Relaxed structures from a DFT study of an adlayer of (CH3)3CN on W(110)

They can include metastable forms and reference structures, such as a clean host or a free molecule. Learned potentials proposed many of the starting structures, and made any amorphous part.

A slab (C4H9NW100), relaxed in rev-vdW-DF2 with the first 50 atoms held:
114
Lattice="13.7347 0 0 -4.5782 12.9492 0 0 0 25" pbc="T T F"
W 0 0 6
W 2.747 0 6
W 5.494 0 6
W 8.241 0 6
W 10.988 0 6
W -0.916 2.59 6
W 1.831 2.59 6
W 4.578 2.59 6
W 7.325 2.59 6
W 10.072 2.59 6
W -1.831 5.18 6
W 0.916 5.18 6
W 3.663 5.18 6
W 6.41 5.18 6
W 9.156 5.18 6
W -2.747 7.769 6
W 0 7.769 6
W 2.747 7.769 6
W 5.494 7.769 6
W 8.241 7.769 6
W -3.663 10.359 6
W -0.916 10.359 6
W 1.831 10.359 6
W 4.578 10.359 6
W 7.325 10.359 6
W 0.916 1.295 8.243
W 3.663 1.295 8.243
W 6.41 1.295 8.243
W 9.157 1.295 8.243
W 11.903 1.295 8.243
W 0 3.885 8.243
W 2.747 3.885 8.243
W 5.494 3.885 8.243
W 8.241 3.885 8.243
W 10.988 3.885 8.243
W -0.916 6.475 8.243
W 1.831 6.475 8.243
W 4.578 6.475 8.243
W 7.325 6.475 8.243
W 10.072 6.475 8.243
W -1.831 9.064 8.243
W 0.916 9.064 8.243
W 3.663 9.064 8.243
W 6.409 9.064 8.243
W 9.157 9.064 8.243
W -2.747 11.654 8.243
W 0 11.654 8.243
W 2.747 11.654 8.243
W 5.494 11.654 8.243
W 8.241 11.654 8.243
W -0.001 0 10.486
W 5.508 0.006 10.468
W 10.987 -0.001 10.487
W -0.915 2.59 10.487
W 1.83 2.588 10.486
W 4.579 2.589 10.489
W 7.329 2.593 10.489
W 10.074 2.589 10.491
W -1.828 5.178 10.487
W 0.917 5.179 10.488
W 3.664 5.18 10.487
W 6.411 5.179 10.49
W 9.155 5.176 10.489
W -0.006 7.77 10.496
W 2.747 7.769 10.489
W 5.494 7.768 10.486
W 8.242 7.769 10.488
W 10.986 7.755 10.469
W -3.659 10.355 10.496
W -0.919 10.361 10.506
W 1.829 10.365 10.496
W 4.58 10.358 10.488
W 7.326 10.361 10.486
W -1.826 12.947 10.496
W 3.665 12.947 10.488
W 3.661 1.301 12.64
W 6.403 1.273 12.643
W 10.09 6.487 12.642
W 9.15 9.064 12.64
W 0.919 1.292 12.653
W 9.158 1.29 12.653
W 11.903 1.295 12.653
W 0.005 3.884 12.653
W 2.747 3.886 12.654
W 5.499 3.878 12.655
W 8.243 3.883 12.657
W 10.993 3.885 12.653
W -0.914 6.485 12.658
W 1.838 6.462 12.657
W 4.584 6.47 12.653
W 7.333 6.472 12.654
W 0.983 9.015 12.661
W -1.824 9.063 12.702
W 3.676 9.063 12.657
W 6.407 9.064 12.654
W 0.002 11.649 12.702
W 2.738 11.648 12.656
W -2.783 11.678 12.697
W 5.496 11.65 12.653
W 8.245 11.652 12.654
N -1.401 10.707 13.984
H -0.012 8.914 15.47
C -1.332 10.651 15.488
H -2.569 8.856 15.639
H 0.845 10.486 15.571
H -3.487 10.384 15.718
H -2.246 12.618 15.749
H -0.465 12.648 15.663
C -0.046 9.93 15.905
C -2.551 9.89 16.022
C -1.33 12.081 16.043
H 0.004 9.828 16.999
H -2.519 9.85 17.121
H -1.276 12.058 17.142

A slab (C4H9NW100), relaxed in rev-vdW-DF2 with the first 50 atoms held:
114
Lattice="13.7347 0 0 -4.5782 12.9492 0 0 0 25" pbc="T T F"
W 0 0 6
W 2.747 0 6
W 5.494 0 6
W 8.241 0 6
W 10.988 0 6
W -0.916 2.59 6
W 1.831 2.59 6
W 4.578 2.59 6
W 7.325 2.59 6
W 10.072 2.59 6
W -1.831 5.18 6
W 0.916 5.18 6
W 3.663 5.18 6
W 6.41 5.18 6
W 9.156 5.18 6
W -2.747 7.769 6
W 0 7.769 6
W 2.747 7.769 6
W 5.494 7.769 6
W 8.241 7.769 6
W -3.663 10.359 6
W -0.916 10.359 6
W 1.831 10.359 6
W 4.578 10.359 6
W 7.325 10.359 6
W 0.916 1.295 8.243
W 3.663 1.295 8.243
W 6.41 1.295 8.243
W 9.157 1.295 8.243
W 11.903 1.295 8.243
W 0 3.885 8.243
W 2.747 3.885 8.243
W 5.494 3.885 8.243
W 8.241 3.885 8.243
W 10.988 3.885 8.243
W -0.916 6.475 8.243
W 1.831 6.475 8.243
W 4.578 6.475 8.243
W 7.325 6.475 8.243
W 10.072 6.475 8.243
W -1.831 9.064 8.243
W 0.916 9.064 8.243
W 3.663 9.064 8.243
W 6.409 9.064 8.243
W 9.157 9.064 8.243
W -2.747 11.654 8.243
W 0 11.654 8.243
W 2.747 11.654 8.243
W 5.494 11.654 8.243
W 8.241 11.654 8.243
W 0.001 0 10.486
W 2.748 -0.001 10.49
W 10.989 -0.001 10.488
W -0.915 2.59 10.489
W 1.831 2.589 10.487
W 4.579 2.589 10.489
W 7.323 2.574 10.468
W 10.066 2.59 10.496
W -1.834 5.185 10.497
W 0.917 5.179 10.489
W 3.663 5.181 10.486
W 6.413 5.175 10.496
W 9.154 5.182 10.507
W -2.734 7.776 10.469
W 0.003 7.767 10.487
W 2.746 7.769 10.487
W 5.493 7.77 10.486
W 8.246 7.768 10.496
W -3.662 10.359 10.488
W -0.912 10.362 10.489
W 1.833 10.358 10.491
W 4.578 10.36 10.487
W 7.324 10.358 10.486
W 0.914 12.945 10.489
W 3.665 12.947 10.488
W 6.428 1.308 12.643
W 5.488 3.884 12.64
W -1.837 9.044 12.642
W 9.154 9.071 12.639
W 0.922 1.291 12.653
W 3.67 1.292 12.655
W 9.159 1.306 12.655
W 11.909 1.284 12.657
W 11.056 3.839 12.662
W 0.014 3.883 12.658
W 2.745 3.884 12.654
W 8.245 3.885 12.701
W -0.924 6.47 12.658
W 1.833 6.471 12.653
W 4.582 6.473 12.653
W 7.291 6.502 12.698
W 10.076 6.469 12.703
W 0.918 9.059 12.653
W 3.662 9.065 12.653
W 6.413 9.062 12.654
W -2.742 11.648 12.654
W 0.002 11.653 12.657
W 2.752 11.654 12.653
W 5.498 11.653 12.653
W 8.241 11.657 12.654
N 8.667 5.518 13.982
H 10.739 4.58 15.434
C 8.749 5.476 15.486
H 9.405 3.393 15.601
H 10.215 7.093 15.62
H 7.008 4.173 15.684
H 8.516 7.636 15.7
H 6.628 5.914 15.76
C 9.752 4.394 15.901
C 9.213 6.841 16.007
C 7.364 5.148 16.054
H 9.897 4.399 16.992
H 9.265 6.828 17.106
H 7.406 5.11 17.153

A slab (C4H9NW100), relaxed in rev-vdW-DF2 with the first 50 atoms held:
114
Lattice="13.7347 0 0 -4.5782 12.9492 0 0 0 25" pbc="T T F"
W 0 0 6
W 2.747 0 6
W 5.494 0 6
W 8.241 0 6
W 10.988 0 6
W -0.916 2.59 6
W 1.831 2.59 6
W 4.578 2.59 6
W 7.325 2.59 6
W 10.072 2.59 6
W -1.831 5.18 6
W 0.916 5.18 6
W 3.663 5.18 6
W 6.41 5.18 6
W 9.156 5.18 6
W -2.747 7.769 6
W 0 7.769 6
W 2.747 7.769 6
W 5.494 7.769 6
W 8.241 7.769 6
W -3.663 10.359 6
W -0.916 10.359 6
W 1.831 10.359 6
W 4.578 10.359 6
W 7.325 10.359 6
W 0.916 1.295 8.243
W 3.663 1.295 8.243
W 6.41 1.295 8.243
W 9.157 1.295 8.243
W 11.903 1.295 8.243
W 0 3.885 8.243
W 2.747 3.885 8.243
W 5.494 3.885 8.243
W 8.241 3.885 8.243
W 10.988 3.885 8.243
W -0.916 6.475 8.243
W 1.831 6.475 8.243
W 4.578 6.475 8.243
W 7.325 6.475 8.243
W 10.072 6.475 8.243
W -1.831 9.064 8.243
W 0.916 9.064 8.243
W 3.663 9.064 8.243
W 6.409 9.064 8.243
W 9.157 9.064 8.243
W -2.747 11.654 8.243
W 0 11.654 8.243
W 2.747 11.654 8.243
W 5.494 11.654 8.243
W 8.241 11.654 8.243
W 0.001 -0.001 10.488
W 2.747 0.002 10.486
W 8.238 0.001 10.506
W 10.985 0.006 10.496
W -0.913 2.588 10.488
W 1.831 2.589 10.487
W 4.578 2.59 10.486
W 7.331 2.588 10.496
W 10.086 2.597 10.468
W -1.828 5.183 10.489
W 0.917 5.178 10.491
W 3.663 5.18 10.487
W 6.408 5.178 10.486
W 9.157 5.179 10.489
W -2.746 7.768 10.49
W -0.001 7.765 10.489
W 2.75 7.767 10.487
W 5.495 7.768 10.489
W 8.242 7.77 10.487
W 1.83 10.344 10.469
W -3.662 10.358 10.486
W -0.915 10.359 10.488
W 4.572 10.36 10.497
W 7.325 10.359 10.489
W 0.919 12.945 10.496
W 8.24 3.89 12.64
W 10.982 3.863 12.643
W 0.933 9.076 12.642
W -0.007 11.654 12.639
W 0.918 1.291 12.653
W 3.666 1.293 12.654
W 6.373 1.318 12.698
W 9.158 1.291 12.701
W 11.894 1.289 12.655
W 0.002 3.88 12.653
W 2.747 3.885 12.653
W 5.497 3.881 12.653
W -0.914 6.473 12.657
W 1.837 6.474 12.653
W 4.583 6.474 12.653
W 7.325 6.476 12.654
W 10.077 6.468 12.655
W -1.824 9.062 12.654
W 3.664 9.074 12.658
W 6.416 9.052 12.658
W 9.162 9.06 12.653
W 5.56 11.605 12.662
W -2.75 11.654 12.654
W 2.754 11.652 12.702
W 8.253 11.653 12.657
N 7.759 0.347 13.981
H 4.72 11.619 15.43
C 7.829 0.282 15.485
H 10.012 0.307 15.593
H 2.171 11.336 15.62
H 8.525 2.343 15.679
H 1.125 12.78 15.703
H 6.753 2.162 15.761
C 4.592 12.615 15.897
C 2.098 12.366 16.008
C 7.71 1.701 16.053
H 4.636 12.477 16.988
H 2.13 12.319 17.107
H 7.764 1.674 17.151

A slab (C8H18N2W100), relaxed in rev-vdW-DF2 with the first 50 atoms held:
128
Lattice="13.7347 0 0 -4.5782 12.9492 0 0 0 25" pbc="T T F"
W 0 0 6
W 2.747 0 6
W 5.494 0 6
W 8.241 0 6
W 10.988 0 6
W -0.916 2.59 6
W 1.831 2.59 6
W 4.578 2.59 6
W 7.325 2.59 6
W 10.072 2.59 6
W -1.831 5.18 6
W 0.916 5.18 6
W 3.663 5.18 6
W 6.41 5.18 6
W 9.156 5.18 6
W -2.747 7.769 6
W 0 7.769 6
W 2.747 7.769 6
W 5.494 7.769 6
W 8.241 7.769 6
W -3.663 10.359 6
W -0.916 10.359 6
W 1.831 10.359 6
W 4.578 10.359 6
W 7.325 10.359 6
W 0.916 1.295 8.243
W 3.663 1.295 8.243
W 6.41 1.295 8.243
W 9.157 1.295 8.243
W 11.903 1.295 8.243
W 0 3.885 8.243
W 2.747 3.885 8.243
W 5.494 3.885 8.243
W 8.241 3.885 8.243
W 10.988 3.885 8.243
W -0.916 6.475 8.243
W 1.831 6.475 8.243
W 4.578 6.475 8.243
W 7.325 6.475 8.243
W 10.072 6.475 8.243
W -1.831 9.064 8.243
W 0.916 9.064 8.243
W 3.663 9.064 8.243
W 6.409 9.064 8.243
W 9.157 9.064 8.243
W -2.747 11.654 8.243
W 0 11.654 8.243
W 2.747 11.654 8.243
W 5.494 11.654 8.243
W 8.241 11.654 8.243
W 10.985 0.004 10.494
W -0.916 2.589 10.486
W 1.832 2.591 10.486
W 4.577 2.576 10.471
W 7.325 2.59 10.506
W 10.073 2.604 10.47
W -1.829 5.182 10.489
W 0.915 5.182 10.488
W 3.665 5.176 10.494
W 6.405 5.182 10.507
W 9.15 5.187 10.494
W -2.745 7.768 10.49
W -0.004 7.766 10.489
W 2.746 7.77 10.486
W 5.5 7.767 10.493
W 8.255 7.776 10.466
W -3.659 10.363 10.489
W -0.917 10.361 10.49
W 1.818 10.354 10.466
W 4.572 10.361 10.493
W 7.327 10.359 10.486
W -4.577 12.947 10.488
W -1.834 12.947 10.489
W 0.922 12.942 10.495
W 3.667 12.947 10.507
W 3.665 1.309 12.646
W 11.916 1.289 12.638
W 2.735 3.891 12.638
W 10.986 3.87 12.646
W 9.149 9.042 12.644
W 0.923 9.087 12.644
W 3.67 9.057 12.638
W 6.403 9.072 12.639
W 0.926 1.293 12.653
W 9.157 1.289 12.707
W 6.35 1.356 12.67
W 8.301 3.824 12.67
W -0.01 3.887 12.654
W 5.495 3.891 12.708
W -0.915 6.474 12.657
W 1.832 6.48 12.654
W 4.54 6.498 12.7
W 7.328 6.473 12.699
W 10.06 6.468 12.652
W -1.831 9.065 12.653
W 5.532 11.631 12.7
W 8.24 11.649 12.654
W -2.747 11.655 12.657
W 0.013 11.661 12.653
W 2.745 11.658 12.7
N 5.934 5.54 13.985
N 4.14 12.59 13.986
H 7.143 1.283 15.423
H 7.597 3.984 15.426
C 6.004 5.473 15.487
C 4.071 12.656 15.489
H 9.689 1.626 15.621
H 5.074 3.499 15.607
H 8.18 5.667 15.609
H 1.888 12.584 15.611
H 10.765 0.204 15.707
H 3.92 4.857 15.706
H 6.538 7.58 15.697
H 3.421 10.581 15.685
H 4.784 7.262 15.759
H 5.189 10.803 15.769
C 7.296 0.296 15.904
C 7.387 4.962 15.904
C 9.783 0.598 16.012
C 4.923 4.517 16.006
C 5.771 6.876 16.061
C 4.22 11.241 16.06
H 7.256 0.445 16.994
H 7.436 4.818 16.995
H 9.751 0.643 17.111
H 4.961 4.463 17.105
H 5.814 6.846 17.16
H 4.165 11.27 17.159

A slab (C8H18N2W100), relaxed in rev-vdW-DF2 with the first 50 atoms held:
128
Lattice="13.7347 0 0 -4.5782 12.9492 0 0 0 25" pbc="T T F"
W 0 0 6
W 2.747 0 6
W 5.494 0 6
W 8.241 0 6
W 10.988 0 6
W -0.916 2.59 6
W 1.831 2.59 6
W 4.578 2.59 6
W 7.325 2.59 6
W 10.072 2.59 6
W -1.831 5.18 6
W 0.916 5.18 6
W 3.663 5.18 6
W 6.41 5.18 6
W 9.156 5.18 6
W -2.747 7.769 6
W 0 7.769 6
W 2.747 7.769 6
W 5.494 7.769 6
W 8.241 7.769 6
W -3.663 10.359 6
W -0.916 10.359 6
W 1.831 10.359 6
W 4.578 10.359 6
W 7.325 10.359 6
W 0.916 1.295 8.243
W 3.663 1.295 8.243
W 6.41 1.295 8.243
W 9.157 1.295 8.243
W 11.903 1.295 8.243
W 0 3.885 8.243
W 2.747 3.885 8.243
W 5.494 3.885 8.243
W 8.241 3.885 8.243
W 10.988 3.885 8.243
W -0.916 6.475 8.243
W 1.831 6.475 8.243
W 4.578 6.475 8.243
W 7.325 6.475 8.243
W 10.072 6.475 8.243
W -1.831 9.064 8.243
W 0.916 9.064 8.243
W 3.663 9.064 8.243
W 6.409 9.064 8.243
W 9.157 9.064 8.243
W -2.747 11.654 8.243
W 0 11.654 8.243
W 2.747 11.654 8.243
W 5.494 11.654 8.243
W 8.241 11.654 8.243
W 2.743 0.003 10.507
W 5.494 0 10.506
W 10.984 0.005 10.493
W -0.917 2.591 10.486
W 1.835 2.589 10.494
W 4.591 2.596 10.47
W 7.335 2.587 10.494
W 10.073 2.605 10.466
W -1.829 5.184 10.489
W 0.913 5.18 10.488
W 3.662 5.179 10.485
W 6.411 5.183 10.489
W 9.155 5.181 10.49
W -2.745 7.768 10.49
W -0.001 7.767 10.489
W 2.748 7.77 10.485
W 5.497 7.769 10.488
W 8.239 7.765 10.489
W 10.071 10.344 10.466
W -0.925 10.363 10.494
W 1.818 10.353 10.47
W 4.574 10.36 10.494
W 7.326 10.358 10.486
W -4.574 12.944 10.493
W 3.666 12.946 10.507
W 11.912 1.291 12.638
W 2.737 3.894 12.638
W 5.481 3.878 12.646
W 10.969 3.871 12.644
W 0.928 9.071 12.646
W 3.673 9.055 12.638
W 9.175 9.079 12.644
W 8.232 11.658 12.638
W 0.881 1.324 12.7
W 3.657 1.293 12.708
W 6.333 1.331 12.669
W 9.154 1.296 12.7
W -0.005 3.882 12.654
W 8.239 3.871 12.652
W -0.915 6.474 12.657
W 1.826 6.483 12.653
W 4.584 6.466 12.654
W 7.324 6.475 12.657
W 10.072 6.475 12.653
W -1.83 9.078 12.652
W 6.414 9.067 12.654
W 0.077 11.618 12.669
W 5.529 11.625 12.7
W -2.744 11.653 12.7
W 2.752 11.656 12.707
N 2.249 0.329 13.985
N 4.16 12.62 13.985
H 6.709 0.704 15.423
H -0.299 12.247 15.422
C 2.337 0.287 15.487
C 4.072 12.662 15.487
H 3.877 1.835 15.606
H 8.093 1.824 15.612
H -1.681 11.125 15.613
H 2.53 11.116 15.606
H 10.451 0.929 15.697
H 2.207 2.457 15.702
H 4.2 10.492 15.702
H -4.041 12.018 15.696
H 0.241 0.826 15.764
H 6.168 12.121 15.764
C 7.698 0.839 15.904
C -1.287 12.111 15.904
C 2.868 1.63 16.004
C 3.54 11.319 16.004
C 0.94 0.028 16.062
C 5.47 12.92 16.062
H 7.543 0.832 16.994
H -1.132 12.118 16.994
H 2.93 1.615 17.103
H 3.478 11.335 17.103
H 10.004 0.004 17.162
H -3.594 12.943 17.162

A slab (C8H18N2W100), relaxed in rev-vdW-DF2 with the first 50 atoms held:
128
Lattice="13.7347 0 0 -4.5782 12.9492 0 0 0 25" pbc="T T F"
W 0 0 6
W 2.747 0 6
W 5.494 0 6
W 8.241 0 6
W 10.988 0 6
W -0.916 2.59 6
W 1.831 2.59 6
W 4.578 2.59 6
W 7.325 2.59 6
W 10.072 2.59 6
W -1.831 5.18 6
W 0.916 5.18 6
W 3.663 5.18 6
W 6.41 5.18 6
W 9.156 5.18 6
W -2.747 7.769 6
W 0 7.769 6
W 2.747 7.769 6
W 5.494 7.769 6
W 8.241 7.769 6
W -3.663 10.359 6
W -0.916 10.359 6
W 1.831 10.359 6
W 4.578 10.359 6
W 7.325 10.359 6
W 0.916 1.295 8.243
W 3.663 1.295 8.243
W 6.41 1.295 8.243
W 9.157 1.295 8.243
W 11.903 1.295 8.243
W 0 3.885 8.243
W 2.747 3.885 8.243
W 5.494 3.885 8.243
W 8.241 3.885 8.243
W 10.988 3.885 8.243
W -0.916 6.475 8.243
W 1.831 6.475 8.243
W 4.578 6.475 8.243
W 7.325 6.475 8.243
W 10.072 6.475 8.243
W -1.831 9.064 8.243
W 0.916 9.064 8.243
W 3.663 9.064 8.243
W 6.409 9.064 8.243
W 9.157 9.064 8.243
W -2.747 11.654 8.243
W 0 11.654 8.243
W 2.747 11.654 8.243
W 5.494 11.654 8.243
W 8.241 11.654 8.243
W 10.985 0.003 10.494
W -0.916 2.589 10.485
W 1.832 2.591 10.486
W 4.577 2.576 10.47
W 7.325 2.59 10.506
W 10.073 2.604 10.471
W -1.829 5.182 10.489
W 0.915 5.182 10.488
W 3.665 5.176 10.494
W 6.405 5.182 10.506
W 9.15 5.187 10.495
W -2.745 7.768 10.49
W -0.004 7.766 10.489
W 2.746 7.77 10.486
W 5.5 7.767 10.493
W 8.255 7.776 10.466
W -3.659 10.363 10.489
W -0.917 10.361 10.49
W 1.818 10.353 10.466
W 4.572 10.361 10.493
W 7.327 10.358 10.486
W -4.577 12.947 10.488
W -1.834 12.947 10.489
W 0.922 12.941 10.495
W 3.667 12.947 10.507
W 3.665 1.309 12.646
W 11.916 1.289 12.638
W 2.735 3.891 12.638
W 10.986 3.87 12.646
W 9.149 9.042 12.644
W 0.923 9.087 12.644
W 3.669 9.057 12.639
W 6.403 9.072 12.638
W 0.926 1.292 12.654
W 9.156 1.289 12.708
W 6.35 1.355 12.67
W 8.3 3.824 12.67
W -0.01 3.887 12.654
W 5.494 3.89 12.707
W -0.915 6.474 12.657
W 1.832 6.48 12.654
W 4.54 6.498 12.7
W 7.328 6.472 12.699
W 10.06 6.468 12.653
W -1.831 9.064 12.653
W 5.533 11.631 12.7
W 8.241 11.649 12.654
W -2.747 11.655 12.657
W 0.012 11.66 12.652
W 2.745 11.656 12.7
N 5.934 5.538 13.985
N 4.138 12.59 13.985
H 7.05 1.191 15.423
H 7.547 3.926 15.418
C 6.006 5.469 15.487
C 4.071 12.658 15.487
H 9.571 1.687 15.603
H 5.01 3.526 15.611
H 8.187 5.589 15.605
H 1.897 12.455 15.612
H 10.731 0.334 15.702
H 3.902 4.923 15.708
H 6.611 7.556 15.693
H 3.548 10.549 15.698
H 4.848 7.297 15.768
H 5.3 10.876 15.761
C 7.264 0.216 15.904
C 7.372 4.909 15.899
C 9.727 0.67 16.003
C 4.894 4.55 16.008
C 5.824 6.878 16.062
C 4.31 11.257 16.062
H 7.217 0.363 16.994
H 7.418 4.761 16.989
H 9.69 0.725 17.102
H 4.931 4.497 17.107
H 5.875 6.847 17.161
H 4.266 11.288 17.161

A slab (C8H18N2W100), relaxed in rev-vdW-DF2 with the first 50 atoms held:
128
Lattice="13.7347 0 0 -4.5782 12.9492 0 0 0 25" pbc="T T F"
W 0 0 6
W 2.747 0 6
W 5.494 0 6
W 8.241 0 6
W 10.988 0 6
W -0.916 2.59 6
W 1.831 2.59 6
W 4.578 2.59 6
W 7.325 2.59 6
W 10.072 2.59 6
W -1.831 5.18 6
W 0.916 5.18 6
W 3.663 5.18 6
W 6.41 5.18 6
W 9.156 5.18 6
W -2.747 7.769 6
W 0 7.769 6
W 2.747 7.769 6
W 5.494 7.769 6
W 8.241 7.769 6
W -3.663 10.359 6
W -0.916 10.359 6
W 1.831 10.359 6
W 4.578 10.359 6
W 7.325 10.359 6
W 0.916 1.295 8.243
W 3.663 1.295 8.243
W 6.41 1.295 8.243
W 9.157 1.295 8.243
W 11.903 1.295 8.243
W 0 3.885 8.243
W 2.747 3.885 8.243
W 5.494 3.885 8.243
W 8.241 3.885 8.243
W 10.988 3.885 8.243
W -0.916 6.475 8.243
W 1.831 6.475 8.243
W 4.578 6.475 8.243
W 7.325 6.475 8.243
W 10.072 6.475 8.243
W -1.831 9.064 8.243
W 0.916 9.064 8.243
W 3.663 9.064 8.243
W 6.409 9.064 8.243
W 9.157 9.064 8.243
W -2.747 11.654 8.243
W 0 11.654 8.243
W 2.747 11.654 8.243
W 5.494 11.654 8.243
W 8.241 11.654 8.243
W 10.985 0.003 10.494
W -0.916 2.589 10.486
W 1.832 2.591 10.486
W 4.577 2.575 10.47
W 7.325 2.59 10.506
W 10.073 2.604 10.471
W -1.829 5.182 10.489
W 0.914 5.182 10.488
W 3.665 5.176 10.494
W 6.405 5.182 10.506
W 9.15 5.187 10.495
W -2.745 7.768 10.49
W -0.004 7.766 10.489
W 2.746 7.77 10.486
W 5.5 7.767 10.493
W 8.255 7.775 10.466
W -3.659 10.363 10.489
W -0.917 10.361 10.49
W 1.818 10.353 10.466
W 4.572 10.361 10.493
W 7.327 10.358 10.486
W -4.577 12.946 10.488
W -1.834 12.947 10.489
W 0.922 12.942 10.495
W 3.667 12.947 10.507
W 3.665 1.309 12.646
W 11.915 1.288 12.638
W 2.735 3.891 12.638
W 10.986 3.87 12.646
W 9.149 9.042 12.643
W 0.923 9.087 12.644
W 3.669 9.057 12.639
W 6.403 9.071 12.638
W 0.926 1.292 12.654
W 9.156 1.289 12.708
W 6.349 1.355 12.669
W 8.3 3.824 12.67
W -0.01 3.887 12.653
W 5.494 3.891 12.707
W -0.915 6.474 12.657
W 1.832 6.48 12.654
W 4.54 6.498 12.701
W 7.328 6.472 12.699
W 10.06 6.468 12.653
W -1.831 9.064 12.653
W 5.533 11.631 12.7
W 8.24 11.649 12.654
W -2.747 11.655 12.657
W 0.012 11.66 12.652
W 2.745 11.656 12.699
N 5.933 5.538 13.986
N 4.139 12.588 13.985
H 7.066 1.206 15.425
H 7.501 3.884 15.415
C 6.006 5.47 15.487
C 4.07 12.656 15.487
H 9.595 1.674 15.605
H 4.952 3.559 15.617
H 8.19 5.527 15.604
H 1.894 12.477 15.61
H 10.737 0.306 15.705
H 3.888 4.989 15.712
H 6.672 7.54 15.686
H 3.523 10.553 15.697
H 4.903 7.331 15.771
H 5.278 10.858 15.76
C 7.269 0.228 15.904
C 7.356 4.87 15.898
C 9.737 0.655 16.005
C 4.867 4.586 16.012
C 5.868 6.885 16.061
C 4.293 11.251 16.061
H 7.223 0.373 16.995
H 7.399 4.719 16.988
H 9.7 0.71 17.104
H 4.904 4.536 17.111
H 5.925 6.854 17.16
H 4.25 11.281 17.16

A slab (C12H27N3W100), relaxed in rev-vdW-DF2 with the first 50 atoms held:
142
Lattice="13.7347 0 0 -4.5782 12.9492 0 0 0 25" pbc="T T F"
W 0 0 6
W 2.747 0 6
W 5.494 0 6
W 8.241 0 6
W 10.988 0 6
W -0.916 2.59 6
W 1.831 2.59 6
W 4.578 2.59 6
W 7.325 2.59 6
W 10.072 2.59 6
W -1.831 5.18 6
W 0.916 5.18 6
W 3.663 5.18 6
W 6.41 5.18 6
W 9.156 5.18 6
W -2.747 7.769 6
W 0 7.769 6
W 2.747 7.769 6
W 5.494 7.769 6
W 8.241 7.769 6
W -3.663 10.359 6
W -0.916 10.359 6
W 1.831 10.359 6
W 4.578 10.359 6
W 7.325 10.359 6
W 0.916 1.295 8.243
W 3.663 1.295 8.243
W 6.41 1.295 8.243
W 9.157 1.295 8.243
W 11.903 1.295 8.243
W 0 3.885 8.243
W 2.747 3.885 8.243
W 5.494 3.885 8.243
W 8.241 3.885 8.243
W 10.988 3.885 8.243
W -0.916 6.475 8.243
W 1.831 6.475 8.243
W 4.578 6.475 8.243
W 7.325 6.475 8.243
W 10.072 6.475 8.243
W -1.831 9.064 8.243
W 0.916 9.064 8.243
W 3.663 9.064 8.243
W 6.409 9.064 8.243
W 9.157 9.064 8.243
W -2.747 11.654 8.243
W 0 11.654 8.243
W 2.747 11.654 8.243
W 5.494 11.654 8.243
W 8.241 11.654 8.243
W 10.985 0.004 10.491
W 1.837 2.588 10.491
W 4.588 2.582 10.454
W 7.327 2.588 10.507
W 10.071 2.603 10.468
W 12.816 2.591 10.481
W -1.829 5.183 10.488
W 0.913 5.182 10.485
W 3.667 5.176 10.494
W 6.408 5.184 10.508
W 9.151 5.186 10.496
W -2.741 7.765 10.488
W -0.002 7.766 10.49
W 2.747 7.77 10.485
W 5.502 7.766 10.494
W 8.254 7.773 10.466
W -3.659 10.349 10.469
W -0.922 10.362 10.498
W 1.82 10.354 10.468
W 4.573 10.36 10.491
W 7.328 10.358 10.484
W -4.573 12.943 10.493
W -1.837 12.948 10.509
W 0.919 12.947 10.504
W 3.668 12.946 10.507
W 11.917 1.283 12.637
W -0.009 3.883 12.648
W 2.733 3.895 12.626
W 10.982 3.869 12.644
W 0.932 9.073 12.649
W 3.678 9.053 12.638
W 6.412 9.069 12.636
W 9.168 9.056 12.63
W 8.236 11.652 12.637
W 0.882 1.323 12.692
W 3.668 1.313 12.707
W 6.34 1.342 12.675
W 9.155 1.289 12.707
W 8.299 3.818 12.671
W 5.478 3.865 12.706
W -0.912 6.474 12.658
W 1.833 6.482 12.652
W 4.543 6.488 12.701
W 7.332 6.466 12.699
W 10.065 6.468 12.651
W -1.826 9.073 12.656
W -2.731 11.649 12.705
W 0.081 11.618 12.664
W 5.537 11.628 12.697
W 2.758 11.654 12.709
N 2.252 0.346 13.979
N 5.947 5.52 13.979
N 4.163 12.593 13.99
H 7.554 3.902 15.413
C 2.282 0.299 15.483
H 7.085 1.162 15.471
C 6.019 5.449 15.481
H -0.593 11.888 15.502
C 4.124 12.65 15.492
H 4.423 0.669 15.637
H 9.607 1.688 15.612
H 5.023 3.511 15.606
H 8.2 5.561 15.603
H -3.065 11.205 15.609
H 1.965 12.414 15.645
H 10.781 0.346 15.677
H 0.912 1.985 15.707
H 2.633 2.445 15.682
H 3.915 4.908 15.702
H 6.63 7.534 15.688
H 3.626 10.535 15.7
H 5.375 10.877 15.733
H -4.328 12.467 15.652
H 4.867 7.282 15.761
C 7.321 0.185 15.939
C 7.383 4.885 15.896
C -0.89 12.858 15.944
C 9.779 0.669 16
C 1.921 1.683 16.036
C 4.905 4.534 16.005
C -3.31 12.213 15.986
C 5.841 6.859 16.057
C 4.388 11.248 16.055
H 7.287 0.315 17.032
H 7.425 4.734 16.986
H -0.855 12.756 17.04
H 9.76 0.711 17.1
H 1.938 1.666 17.137
H 4.942 4.483 17.104
H -3.3 12.179 17.087
H 5.89 6.827 17.157
H 4.364 11.272 17.155
